Relaxed structures from a DFT study of an O vacancy near the interface of amorphous Al2O3 on bixbyite In2O3(001)

They can include metastable forms and reference structures, such as a clean host or a free molecule. Learned potentials proposed many of the starting structures, and made any amorphous part.

A reaction's end (Al44H2In48O137), relaxed in r2SCAN:
231
Lattice="10.1571 0 0 0 10.1571 0 0 0 26.5713" pbc="T T T"
O 9.548 3.187 0.004
O 6.528 4.033 0.127
O 1.91 4.577 0.186
O 3.816 9.42 0.346
In 2.579 7.662 0.861
In 0.042 4.951 1.037
In 7.837 2.671 1.145
In 2.685 2.859 1.137
In 0.133 9.801 1.055
In 5.248 0.527 1.239
In 5.279 5.419 1.212
In 7.531 7.713 1.202
O 9.257 1.218 2.114
O 1.126 6.42 2.125
O 4.178 4.025 2.233
O 3.904 6.753 2.247
O 6.279 9.074 2.174
O 1.644 9.164 2.379
O 3.567 1.424 2.487
O 8.7 4.136 2.485
O 9.033 8.628 2.487
O 6.445 1.705 2.623
O 1.328 3.614 2.629
O 6.68 6.309 2.591
H 3.756 9.156 2.596
H 4.217 9.371 3.144
In 7.762 0.075 3.346
In 2.623 5.21 3.288
In 0.474 7.748 3.648
In 4.885 2.655 3.749
In 9.913 2.691 3.663
In 2.438 0.348 3.874
In 5.373 7.609 3.868
In 7.783 5.213 4.079
O 6.431 3.608 4.845
O 1.718 6.313 4.848
O 9.123 6.815 4.823
O 8.727 1.219 4.879
O 1.27 1.79 4.877
O 3.651 4.077 4.923
O 6.705 9.145 4.902
O 4.032 1.162 5.198
O 1.39 9.132 5.162
O 9.201 4.024 5.271
O 6.422 6.34 5.361
In 2.861 7.688 6.09
In 0.172 0.463 6.235
In 7.8 2.67 6.245
In 0.189 5.576 6.227
In 2.7 2.678 6.257
In 5.251 4.821 6.277
In 7.785 7.754 6.255
In 5.273 9.979 6.284
O 6.35 1.359 7.214
O 1.286 4.035 7.234
O 9.233 9.092 7.18
O 4.177 6.366 7.266
O 3.697 9.17 7.519
O 1.744 1.25 7.586
O 6.842 4.081 7.602
O 8.795 6.338 7.588
O 1.427 6.833 7.592
O 9.144 1.702 7.657
O 4.043 3.603 7.694
O 6.469 8.743 7.686
In 7.8 0.151 8.441
In 2.707 5.239 8.453
In 0.525 2.688 8.781
In 5.606 2.694 8.823
In 4.904 7.766 8.778
In 10.028 7.757 8.758
In 2.716 0.142 9.103
In 7.809 5.233 9.115
O 9.15 3.65 9.897
O 6.458 6.808 9.865
O 1.375 8.745 9.899
O 8.781 9.192 9.949
O 6.833 1.269 9.97
O 4.043 1.72 9.957
O 1.744 4.119 10.005
O 3.662 6.369 10.003
O 6.401 4.059 10.344
O 9.242 6.427 10.348
O 4.123 9.142 10.321
O 1.285 1.35 10.361
In 5.221 0.524 11.345
In 7.821 2.709 11.307
In 0.173 4.874 11.327
In 5.285 5.608 11.312
In 2.714 7.817 11.321
In 7.771 7.782 11.294
In 0.154 9.987 11.319
In 2.7 2.675 11.364
O 4.158 4.039 12.197
O 6.316 9.129 12.24
O 9.219 1.371 12.396
O 1.262 6.431 12.361
O 6.447 1.813 12.649
O 6.835 6.371 12.635
O 8.785 4.124 12.677
O 4.055 6.883 12.715
O 9.126 8.763 12.667
O 1.709 9.19 12.678
O 1.392 3.65 12.787
O 3.638 1.316 12.87
In 7.707 0.137 13.434
In 2.756 5.281 13.409
In 0.43 7.734 13.829
In 4.946 2.767 13.853
In 5.528 7.77 13.948
In 10.007 2.748 13.953
In 7.899 5.325 14.188
In 2.555 0.091 14.297
O 3.905 4.332 14.854
O 8.943 6.995 14.919
O 6.988 8.989 14.889
O 4.16 9.084 15.023
O 1.075 1.444 15.124
O 6.734 3.597 15.081
O 8.688 1.143 15.214
O 5.798 1.291 15.205
O 6.132 6.183 15.284
O 2.111 6.315 15.255
O 9.368 4.178 15.394
O 1.111 8.937 15.457
Al 7.263 2.026 15.795
Al 7.995 8.091 15.953
Al 4.764 0.206 16.087
Al 10.137 0.198 16.119
Al 5.995 4.743 16.241
O 3.338 1.214 16.334
Al 3.092 4.985 16.312
O 1.643 3.923 16.466
Al 1.713 7.363 16.678
Al 1.903 2.131 16.786
Al 0.083 4.803 16.779
O 9.124 9.076 16.933
O 4.633 4.103 17.177
O 0.18 6.531 17.268
O 7.451 4.89 17.381
O 7.033 7.646 17.358
O 5.632 9.988 17.538
O 0.595 1.118 17.565
O 7.325 2.101 17.561
O 3.029 6.26 17.603
O 1.429 8.582 18.005
Al 8.001 3.514 18.43
O 9.776 3.983 18.39
Al 7.445 6.319 18.392
Al 9.834 8.126 18.353
O 2.404 2.817 18.545
Al 5.854 8.432 18.488
Al 4.13 3.23 18.613
Al 6.517 0.874 18.719
O 4.169 8.227 18.962
O 5.93 6.508 19.242
Al 0.705 0.711 19.3
Al 3.771 6.422 19.313
Al 2.561 8.765 19.319
O 4.986 1.83 19.396
O 8.753 6.966 19.432
Al 1.071 3.586 19.491
O 6.811 9.43 19.582
O 9.711 9.513 19.64
O 6.883 3.93 19.712
O 4.178 4.59 19.722
O 2.403 0.289 19.794
O 7.681 1.462 20.043
O 2.164 7.252 20.117
O 0.244 2.177 20.22
O 1.791 4.722 20.637
Al 5.874 5.29 20.613
Al 8.194 9.865 20.674
Al 3.909 1.012 20.788
Al 6.466 2.573 20.924
O 4.353 6.36 21.204
Al 8.47 6.828 21.241
O 3.063 2.433 21.542
Al 3.593 4.222 21.503
Al 1.523 6.311 21.454
Al 9.277 2.289 21.647
O 5.524 1.214 21.744
O 7.226 5.723 21.699
O 5.409 3.933 21.789
O 7.822 8.405 21.804
O 3.701 9.488 21.778
O 9.966 6.168 21.947
O 9.114 0.551 22.047
O 7.753 2.993 22.094
Al 3.967 7.729 22.23
O 0.181 3.4 22.584
O 2.314 7.316 22.744
Al 1.863 2.811 22.933
O 1.434 0.943 22.955
Al 6.872 4.228 23.094
O 2.766 4.478 23.075
Al 2.884 10.144 23.196
Al 10.109 0.054 23.415
Al 9.898 4.983 23.369
Al 6.889 8.3 23.362
Al 5.676 1.178 23.493
O 5.171 7.756 23.534
O 0.048 8.541 23.93
O 6.847 10.018 24
O 4.051 0.904 24.126
O 8.377 4.688 24.142
O 6.122 2.727 24.164
O 6.061 5.387 24.162
O 7.899 7.362 24.43
O 0.83 5.848 24.485
Al 1.683 7.642 24.467
O 2.458 9.288 24.62
O 1.657 3.02 24.704
O 9.437 1.021 24.797
Al 4.809 6.364 24.915
Al 2.377 4.801 25.018
Al 7.437 5.778 25.275
O 3.092 6.771 25.324
Al 7.871 0.333 25.394
Al 9.384 7.759 25.398
Al 0.416 2.188 25.614
Al 5.295 3.237 25.632
O 4.164 4.598 25.557
Al 3.167 0.421 25.753
O 6.007 6.748 26.292
O 0.825 8.028 26.28
O 8.556 9.128 26.324
O 4.205 1.963 26.427
O 1.537 1.092 26.547
O 6.889 1.182 26.513
O 8.74 6.328 26.546

A reaction's end (Al44H2In48O137), relaxed in r2SCAN:
231
Lattice="10.1571 0 0 0 10.1571 0 0 0 26.5713" pbc="T T T"
O 9.56 3.193 0.016
O 6.54 4.032 0.132
O 1.925 4.581 0.199
O 3.828 9.436 0.351
In 2.601 7.739 0.928
In 0.062 4.95 1.056
In 0.147 9.816 1.067
In 7.844 2.676 1.154
In 2.694 2.867 1.153
In 5.276 5.42 1.188
In 7.578 7.712 1.166
In 5.218 0.535 1.292
O 9.261 1.224 2.116
O 1.149 6.425 2.148
O 6.322 9.085 2.118
O 4.181 4.054 2.246
O 3.933 6.773 2.28
O 1.631 9.149 2.385
O 3.592 1.455 2.492
O 8.713 4.134 2.497
O 6.698 6.326 2.537
O 9.031 8.634 2.506
O 6.457 1.714 2.648
O 1.334 3.634 2.641
In 7.768 0.092 3.342
In 2.622 5.227 3.315
In 5.394 7.762 3.648
H 4.157 9.304 3.587
In 9.958 2.659 3.667
In 0.461 7.74 3.665
In 4.886 2.679 3.759
In 2.642 0.184 3.873
In 7.754 5.223 4.056
O 1.338 1.681 4.816
O 9.085 6.809 4.826
O 8.734 1.209 4.885
O 6.428 3.636 4.851
O 3.639 4.11 4.928
O 1.655 6.278 4.892
O 6.64 9.168 4.888
H 4.094 7.598 5.061
O 1.398 9.072 5.202
O 4.088 1.258 5.282
O 9.194 4.004 5.258
O 6.348 6.393 5.27
In 0.191 0.445 6.205
In 2.684 2.668 6.231
In 7.796 2.68 6.238
In 0.131 5.54 6.243
In 2.684 7.643 6.248
In 7.728 7.753 6.222
In 5.23 4.867 6.258
In 5.273 10.025 6.306
O 6.376 1.374 7.234
O 1.269 4.01 7.232
O 9.207 9.087 7.16
O 4.135 6.347 7.326
O 3.679 9.163 7.488
O 1.732 1.237 7.584
O 9.147 1.698 7.642
O 6.819 4.104 7.589
O 8.738 6.347 7.58
O 4.031 3.596 7.686
O 1.353 6.764 7.678
O 6.442 8.753 7.677
In 7.803 0.16 8.432
In 2.705 5.185 8.485
In 0.509 2.672 8.779
In 5.593 2.704 8.815
In 4.888 7.76 8.78
In 9.967 7.761 8.77
In 2.7 0.141 9.098
In 7.782 5.232 9.118
O 9.132 3.648 9.892
O 6.437 6.812 9.872
O 1.352 8.742 9.887
O 6.82 1.271 9.968
O 4.029 1.716 9.952
O 1.722 4.096 10.018
O 3.64 6.359 10.024
O 8.755 9.194 9.951
O 6.381 4.06 10.345
O 4.105 9.139 10.304
O 1.272 1.341 10.364
O 9.211 6.422 10.354
In 5.211 0.524 11.337
In 7.806 2.707 11.306
In 0.153 4.869 11.329
In 5.265 5.607 11.322
In 2.693 7.812 11.318
In 7.748 7.781 11.306
In 0.14 9.984 11.321
In 2.685 2.662 11.374
O 4.142 4.033 12.198
O 6.295 9.13 12.242
O 9.204 1.369 12.396
O 1.242 6.426 12.361
O 6.432 1.813 12.648
O 6.816 6.368 12.642
O 8.768 4.12 12.678
O 4.036 6.886 12.722
O 9.112 8.761 12.666
O 1.698 9.187 12.675
O 1.375 3.646 12.789
O 3.629 1.308 12.869
In 7.691 0.138 13.436
In 2.74 5.277 13.411
In 0.419 7.733 13.832
In 4.934 2.763 13.858
In 9.994 2.744 13.957
In 5.512 7.765 13.96
In 7.889 5.323 14.192
In 2.547 0.087 14.3
O 3.884 4.319 14.851
O 8.934 6.994 14.918
O 6.981 8.983 14.889
O 4.152 9.082 15.03
O 1.07 1.444 15.125
O 6.727 3.595 15.087
O 8.681 1.144 15.214
O 5.795 1.286 15.204
O 6.118 6.177 15.29
O 2.11 6.317 15.256
O 9.363 4.181 15.394
O 1.105 8.939 15.454
Al 7.256 2.025 15.799
Al 7.994 8.095 15.956
Al 4.76 0.205 16.092
Al 10.135 0.201 16.122
O 3.335 1.215 16.333
Al 6.001 4.742 16.256
Al 3.09 4.983 16.314
O 1.637 3.924 16.467
Al 1.713 7.359 16.683
Al 1.901 2.134 16.789
Al 0.078 4.803 16.782
O 9.123 9.081 16.934
O 4.631 4.103 17.177
O 0.176 6.532 17.267
O 7.458 4.89 17.387
O 7.038 7.644 17.36
O 5.634 9.986 17.54
O 0.596 1.121 17.568
O 7.322 2.103 17.562
O 3.025 6.256 17.607
O 1.431 8.582 18.004
Al 8.006 3.509 18.438
O 9.778 3.985 18.395
Al 7.455 6.321 18.398
Al 9.836 8.133 18.356
O 2.405 2.823 18.547
Al 5.858 8.429 18.494
Al 4.132 3.233 18.618
Al 6.516 0.874 18.722
O 4.17 8.226 18.96
O 5.939 6.513 19.245
Al 0.71 0.719 19.305
Al 3.767 6.424 19.319
Al 2.565 8.769 19.319
O 4.986 1.83 19.395
O 8.763 6.973 19.435
Al 1.077 3.595 19.498
O 6.815 9.431 19.585
O 9.716 9.521 19.641
O 6.886 3.933 19.713
O 4.184 4.595 19.725
O 2.407 0.293 19.795
O 7.684 1.467 20.038
O 2.167 7.258 20.122
O 0.25 2.185 20.226
O 1.8 4.731 20.642
Al 5.882 5.298 20.616
Al 8.2 9.874 20.677
Al 3.918 1.017 20.793
Al 6.478 2.579 20.928
O 4.36 6.367 21.205
Al 8.483 6.835 21.247
O 3.072 2.438 21.546
Al 3.604 4.227 21.51
Al 1.536 6.32 21.466
O 5.537 1.22 21.746
Al 9.296 2.298 21.662
O 7.239 5.728 21.697
O 5.42 3.939 21.792
O 7.835 8.414 21.808
O 3.71 9.497 21.779
O 9.125 0.559 22.05
O 9.978 6.176 21.954
O 7.767 3 22.093
Al 3.981 7.738 22.233
O 0.199 3.41 22.591
O 2.331 7.324 22.752
Al 1.88 2.82 22.947
O 1.444 0.953 22.965
Al 6.885 4.231 23.096
O 2.784 4.485 23.082
Al 2.895 10.153 23.2
Al 10.117 0.065 23.424
Al 9.916 4.993 23.378
Al 6.906 8.311 23.368
Al 5.689 1.185 23.496
O 5.189 7.767 23.532
O 0.075 8.553 23.936
O 6.861 10.028 24.009
O 4.061 0.922 24.123
O 8.391 4.692 24.14
O 6.139 2.733 24.169
O 6.076 5.396 24.157
O 7.922 7.371 24.431
O 0.844 5.861 24.493
Al 1.714 7.651 24.488
O 2.485 9.296 24.627
O 1.669 3.033 24.714
O 9.442 1.034 24.803
Al 4.826 6.374 24.912
Al 2.397 4.819 25.036
Al 7.455 5.787 25.268
O 3.115 6.769 25.328
Al 7.877 0.345 25.411
Al 9.419 7.762 25.393
Al 0.427 2.197 25.622
Al 5.31 3.23 25.641
O 4.188 4.603 25.574
Al 3.185 0.438 25.756
O 6.027 6.755 26.283
O 0.855 8.03 26.29
O 8.586 9.135 26.322
O 4.21 1.969 26.43
O 6.887 1.179 26.536
O 8.77 6.327 26.536
O 1.546 1.099 26.553

A reaction's end (Al44In48O137), relaxed in r2SCAN:
229
Lattice="10.1571 0 0 0 10.1571 0 0 0 26.5713" pbc="T T T"
O 6.475 4.047 0.119
O 1.933 4.543 0.248
O 3.857 9.478 0.333
In 2.646 7.766 0.909
In 7.852 2.704 1.111
In 0.053 4.975 1.062
In 0.175 9.84 1.052
In 5.276 0.564 1.238
In 2.693 2.814 1.196
In 7.555 7.761 1.181
In 5.33 5.453 1.261
O 9.289 1.251 2.091
O 1.152 6.438 2.135
O 4.191 4.033 2.221
O 6.27 9.107 2.179
O 3.935 6.776 2.275
O 1.695 9.179 2.391
O 3.647 1.366 2.517
O 8.71 4.155 2.475
O 9.053 8.673 2.48
O 6.49 1.748 2.615
O 6.713 6.379 2.572
O 1.355 3.627 2.66
In 7.795 0.124 3.333
In 2.64 5.235 3.286
In 0.478 7.766 3.638
In 4.917 2.68 3.747
In 9.95 2.689 3.665
In 5.326 7.815 3.77
In 2.615 0.214 3.926
In 7.771 5.259 4.055
O 1.337 1.719 4.821
O 6.445 3.666 4.831
O 9.121 6.83 4.809
O 8.748 1.265 4.87
O 3.66 4.108 4.902
O 1.739 6.343 4.863
O 6.75 9.219 4.901
O 4.087 1.234 5.236
O 9.207 4.048 5.247
O 1.366 9.111 5.187
O 6.343 6.439 5.28
In 0.179 0.487 6.212
In 2.696 2.696 6.221
In 7.806 2.712 6.232
In 5.244 4.881 6.24
In 0.171 5.587 6.216
In 2.744 7.727 6.177
In 7.766 7.781 6.221
In 5.299 10.016 6.276
O 6.37 1.395 7.209
O 1.281 4.044 7.204
O 4.137 6.42 7.216
O 9.224 9.117 7.165
O 3.691 9.194 7.483
O 1.746 1.269 7.571
O 9.148 1.727 7.636
O 6.825 4.127 7.571
O 8.765 6.363 7.561
O 1.383 6.824 7.623
O 4.043 3.644 7.667
O 6.459 8.768 7.672
In 7.805 0.178 8.425
In 2.702 5.235 8.438
In 0.524 2.7 8.766
In 5.596 2.718 8.799
In 4.9 7.783 8.758
In 9.989 7.779 8.755
In 2.706 0.158 9.09
In 7.799 5.247 9.099
O 6.446 6.82 9.845
O 4.037 1.729 9.928
O 9.139 3.658 9.872
O 1.364 8.756 9.878
O 8.765 9.209 9.939
O 6.82 1.283 9.954
O 1.737 4.123 9.985
O 3.658 6.379 9.967
O 1.277 1.356 10.348
O 6.394 4.067 10.318
O 9.225 6.436 10.332
O 4.113 9.151 10.293
In 5.214 0.531 11.329
In 7.807 2.711 11.292
In 0.159 4.875 11.306
In 5.271 5.607 11.29
In 2.704 7.819 11.299
In 7.755 7.791 11.284
In 0.147 9.994 11.312
In 2.698 2.674 11.35
O 4.156 4.032 12.17
O 6.302 9.132 12.229
O 1.252 6.429 12.335
O 9.201 1.369 12.381
O 6.438 1.813 12.644
O 8.769 4.122 12.645
O 6.821 6.37 12.611
O 9.116 8.767 12.649
O 4.046 6.877 12.685
O 1.703 9.184 12.662
O 3.637 1.298 12.843
O 1.372 3.645 12.752
In 7.691 0.13 13.435
In 2.747 5.272 13.378
In 0.417 7.73 13.808
In 4.933 2.737 13.863
In 10.002 2.732 13.928
In 5.527 7.751 13.935
In 7.879 5.312 14.158
In 2.571 0.064 14.289
O 3.824 4.253 14.814
O 8.926 6.986 14.878
O 6.99 8.965 14.889
O 4.166 9.039 15.005
O 1.07 1.412 15.084
O 6.72 3.572 15.087
O 8.686 1.128 15.206
O 5.803 1.24 15.209
O 2.129 6.295 15.237
O 9.343 4.167 15.343
O 6.109 6.148 15.255
O 1.112 8.906 15.448
Al 7.256 2.001 15.79
Al 8.007 8.075 15.956
Al 4.781 0.136 16.095
Al 10.14 0.176 16.098
O 3.346 1.164 16.271
Al 6.03 4.741 16.259
Al 3.058 4.936 16.281
O 1.604 3.874 16.417
Al 1.918 2.093 16.732
Al 0.058 4.779 16.729
Al 1.679 7.318 16.664
O 9.141 9.064 16.93
O 4.632 4.094 17.121
O 0.123 6.511 17.206
O 7.465 4.875 17.392
O 7.064 7.605 17.361
O 0.628 1.084 17.534
O 7.305 2.06 17.557
O 2.867 6.137 17.628
O 5.58 9.896 17.587
O 1.464 8.516 18.022
O 9.765 3.939 18.322
Al 7.999 3.472 18.418
Al 7.584 6.318 18.404
Al 9.869 8.13 18.366
O 2.449 2.779 18.471
Al 4.169 3.204 18.56
Al 5.855 8.3 18.578
Al 6.513 0.814 18.718
O 4.141 8.012 18.984
Al 0.75 0.704 19.273
O 5.011 1.817 19.38
Al 1.091 3.583 19.363
Al 3.386 6.243 19.387
O 6.194 6.59 19.394
Al 2.592 8.722 19.357
O 8.893 6.95 19.451
O 6.817 9.406 19.603
O 9.739 9.531 19.616
O 6.925 3.911 19.72
O 4.278 4.573 19.654
O 2.452 0.275 19.764
O 7.715 1.45 20.04
O 0.294 2.188 20.171
O 1.875 4.856 20.285
O 2.098 7.312 20.279
Al 5.933 5.314 20.597
Al 8.231 9.833 20.665
Al 3.926 1.02 20.773
Al 6.48 2.569 20.914
O 4.284 6.276 21.21
Al 8.554 6.785 21.255
Al 3.67 4.249 21.417
O 3.09 2.481 21.512
Al 9.252 2.271 21.561
Al 1.647 6.168 21.63
O 5.53 1.225 21.732
O 7.295 5.681 21.736
O 5.433 3.947 21.784
O 7.888 8.372 21.801
O 3.727 9.501 21.768
O 9.157 0.541 22.02
O 10.039 6.119 21.996
O 7.748 2.954 22.105
Al 3.978 7.727 22.195
O 0.138 3.396 22.501
O 2.498 4.684 22.717
Al 1.818 2.864 22.818
O 2.375 7.367 22.843
O 1.476 0.98 22.94
Al 6.921 4.239 23.086
Al 2.917 0.001 23.195
Al 6.931 8.295 23.343
Al 10.147 0.084 23.403
Al 9.932 4.96 23.399
Al 5.72 1.191 23.478
O 5.205 7.746 23.488
O 0.082 8.578 23.953
O 6.889 10.025 23.979
O 4.095 0.922 24.115
O 6.151 2.736 24.162
O 8.412 4.675 24.174
O 6.103 5.395 24.166
O 7.93 7.373 24.438
Al 1.724 7.712 24.519
O 1.646 3.155 24.599
O 0.828 5.886 24.553
O 2.471 9.359 24.649
O 9.477 1.06 24.785
Al 4.814 6.367 24.888
Al 2.316 4.885 25.127
O 4.096 4.595 25.317
Al 7.464 5.797 25.273
Al 7.909 0.356 25.376
O 3.11 6.816 25.413
Al 9.419 7.776 25.402
Al 0.454 2.26 25.57
Al 5.262 3.285 25.575
Al 3.215 0.481 25.741
O 6.001 6.749 26.285
O 0.853 8.081 26.318
O 8.582 9.151 26.317
O 4.215 2.015 26.421
O 1.58 1.18 26.521
O 6.927 1.183 26.514
O 9.573 3.232 26.555
O 8.758 6.351 26.558

A reaction's end (Al44H2In48O137), relaxed in HSE06:
231
Lattice="10.1571 0 0 0 10.1571 0 0 0 26.5713" pbc="T T T"
O 9.528 3.188 0.016
O 6.459 3.988 0.192
O 1.891 4.539 0.18
O 3.804 9.439 0.362
In 2.58 7.673 0.864
In 0.04 4.941 1.047
In 0.131 9.814 1.076
In 5.247 0.529 1.245
In 7.824 2.665 1.156
In 2.684 2.856 1.159
In 5.294 5.425 1.249
In 7.537 7.721 1.221
O 9.251 1.224 2.13
O 1.117 6.415 2.128
O 3.892 6.744 2.232
O 6.287 9.083 2.179
O 4.165 4.035 2.251
O 1.635 9.171 2.393
O 3.566 1.429 2.507
O 8.697 4.134 2.495
O 9.033 8.637 2.503
O 6.436 1.698 2.636
O 1.326 3.619 2.643
O 6.68 6.325 2.615
H 3.747 9.169 2.575
H 4.219 9.364 3.123
In 2.62 5.215 3.29
In 7.757 0.08 3.356
In 0.477 7.746 3.649
In 9.915 2.691 3.672
In 4.884 2.66 3.756
In 2.452 0.342 3.89
In 5.367 7.611 3.907
In 7.789 5.214 4.092
O 1.721 6.314 4.85
O 9.134 6.813 4.832
O 8.733 1.224 4.885
O 1.276 1.781 4.881
O 6.433 3.61 4.854
O 3.658 4.073 4.935
O 6.715 9.148 4.917
O 4.041 1.161 5.209
O 1.4 9.13 5.166
O 9.204 4.026 5.277
O 6.441 6.334 5.378
In 2.87 7.682 6.089
In 0.179 0.465 6.238
In 7.806 2.671 6.248
In 0.197 5.576 6.231
In 2.704 2.68 6.261
In 5.258 4.82 6.283
In 7.796 7.755 6.262
In 5.287 9.985 6.293
O 6.363 1.359 7.22
O 1.294 4.035 7.239
O 9.242 9.095 7.183
O 4.181 6.364 7.271
O 3.712 9.168 7.516
O 1.751 1.253 7.591
O 6.848 4.079 7.607
O 8.807 6.341 7.595
O 1.432 6.826 7.594
O 9.154 1.701 7.658
O 4.052 3.605 7.697
O 6.48 8.748 7.692
In 7.811 0.154 8.443
In 2.715 5.239 8.454
In 0.531 2.69 8.783
In 5.615 2.697 8.824
In 4.912 7.766 8.775
In 10.037 7.758 8.757
In 2.724 0.141 9.101
In 7.818 5.234 9.116
O 9.159 3.653 9.9
O 6.463 6.805 9.862
O 1.383 8.748 9.897
O 8.793 9.193 9.942
O 6.841 1.278 9.965
O 4.053 1.718 9.958
O 1.748 4.121 10.004
O 3.67 6.375 10
O 6.409 4.062 10.341
O 9.249 6.427 10.346
O 4.127 9.145 10.315
O 1.296 1.352 10.358
In 5.231 0.526 11.337
In 7.825 2.713 11.307
In 0.182 4.878 11.326
In 5.29 5.609 11.307
In 2.723 7.82 11.319
In 7.776 7.783 11.286
In 0.161 9.993 11.311
In 2.709 2.68 11.361
O 4.161 4.045 12.197
O 6.33 9.138 12.225
O 9.22 1.373 12.392
O 1.271 6.432 12.372
O 6.45 1.811 12.643
O 6.838 6.374 12.624
O 9.131 8.771 12.648
O 8.794 4.126 12.67
O 4.061 6.883 12.709
O 1.712 9.193 12.669
O 1.398 3.655 12.78
O 3.641 1.323 12.865
In 7.714 0.137 13.426
In 2.768 5.284 13.413
In 4.948 2.759 13.848
In 0.423 7.747 13.813
In 10.017 2.747 13.941
In 5.539 7.768 13.937
In 7.903 5.321 14.178
In 2.561 0.086 14.29
O 3.917 4.328 14.852
O 8.945 6.991 14.893
O 6.999 8.978 14.87
O 4.178 9.095 14.993
O 1.069 1.43 15.107
O 6.737 3.594 15.077
O 8.684 1.137 15.209
O 5.8 1.297 15.207
O 6.149 6.18 15.271
O 2.129 6.295 15.266
O 9.37 4.168 15.378
O 1.115 8.925 15.441
Al 7.266 2.025 15.795
Al 7.995 8.076 15.94
Al 4.769 0.203 16.077
Al 10.142 0.184 16.106
Al 5.988 4.74 16.228
O 3.333 1.2 16.304
Al 3.09 4.972 16.314
O 1.641 3.904 16.457
Al 1.704 7.33 16.686
Al 1.905 2.115 16.775
Al 0.08 4.784 16.768
O 9.129 9.061 16.914
O 4.63 4.101 17.174
O 0.166 6.511 17.253
O 7.438 4.889 17.382
O 7.034 7.646 17.355
O 5.621 9.987 17.54
O 0.607 1.097 17.552
O 7.322 2.097 17.563
O 3.013 6.237 17.615
O 1.422 8.553 18.007
Al 9.824 8.122 18.343
Al 7.989 3.515 18.426
O 9.767 3.969 18.374
Al 7.443 6.32 18.391
O 2.405 2.806 18.534
Al 5.851 8.429 18.49
Al 4.128 3.231 18.612
Al 6.508 0.876 18.723
O 4.163 8.212 18.953
Al 0.705 0.702 19.29
Al 3.753 6.415 19.323
O 5.939 6.514 19.25
Al 2.556 8.75 19.319
O 4.979 1.83 19.399
O 8.755 6.964 19.426
Al 1.065 3.574 19.472
O 6.806 9.434 19.577
O 9.703 9.513 19.624
O 6.881 3.925 19.716
O 4.182 4.59 19.72
O 2.398 0.273 19.79
O 7.673 1.461 20.055
O 2.171 7.247 20.137
O 0.235 2.169 20.202
O 1.786 4.718 20.602
Al 5.873 5.294 20.616
Al 8.194 9.86 20.668
Al 3.9 1.011 20.792
Al 6.453 2.576 20.93
O 4.346 6.358 21.203
Al 8.476 6.825 21.239
O 3.053 2.432 21.537
Al 3.586 4.217 21.489
Al 1.544 6.286 21.474
Al 9.254 2.281 21.625
O 7.232 5.719 21.696
O 5.508 1.224 21.751
O 5.401 3.941 21.792
O 7.821 8.402 21.799
O 3.696 9.495 21.787
O 9.976 6.168 21.944
O 9.119 0.545 22.039
O 7.737 2.985 22.104
Al 3.963 7.731 22.23
O 0.156 3.401 22.555
O 2.319 7.32 22.757
Al 1.834 2.817 22.907
O 1.433 0.947 22.955
O 2.712 4.498 23.029
Al 6.874 4.23 23.102
Al 2.885 10.154 23.205
Al 10.109 0.064 23.419
Al 9.904 4.985 23.362
Al 6.883 8.316 23.356
Al 5.67 1.192 23.499
O 5.174 7.755 23.526
O 0.055 8.555 23.944
O 6.843 10.032 24.001
O 4.049 0.912 24.137
O 8.381 4.715 24.139
O 6.115 2.736 24.18
O 6.073 5.398 24.169
O 7.901 7.405 24.437
O 0.832 5.853 24.486
Al 1.689 7.65 24.476
O 2.458 9.3 24.628
O 1.623 3.034 24.676
O 9.431 1.029 24.797
Al 4.799 6.344 24.927
Al 2.351 4.794 25.014
Al 7.447 5.833 25.251
O 3.092 6.783 25.348
Al 7.87 0.337 25.399
Al 9.391 7.786 25.412
O 4.138 4.592 25.498
Al 0.406 2.201 25.619
Al 5.268 3.239 25.64
Al 3.158 0.433 25.762
O 6.008 6.726 26.302
O 0.829 8.041 26.294
O 8.566 9.146 26.343
O 4.185 1.966 26.439
O 6.887 1.171 26.527
O 8.735 6.349 26.549
O 1.524 1.108 26.554
